Relaxed structures from a DFT study of gaseous WF2Cl; name: chlorodifluorotungsten

They can include metastable forms and fragments. An ion may have rearranged or come apart. Learned potentials proposed many of the starting structures.

The neutral form of WF2Cl (1 Cl, 2 F and 1 W atoms, quartet), relaxed in ωB97X-D3(BJ):
4
pbc="F F F"
W -0.061 -0.063 -0.024
F 0.346 -1.885 0.07
F -1.753 0.459 -0.622
Cl 1.468 1.488 0.576

The cation of WF2Cl (1 Cl, 2 F and 1 W atoms, charge +1, triplet), relaxed in ωB97X-D3(BJ):
4
pbc="F F F"
W -0.146 -0.151 -0.065
F 0.48 -1.809 0.193
F -1.644 0.612 -0.679
Cl 1.31 1.348 0.551

The anion of WF2Cl (1 Cl, 2 F and 1 W atoms, charge -1, triplet), relaxed in ωB97X-D3(BJ):
4
pbc="F F F"
W -0.032 -0.032 -0.011
F 0.262 -1.908 0.038
F -1.784 0.401 -0.605
Cl 1.554 1.539 0.578
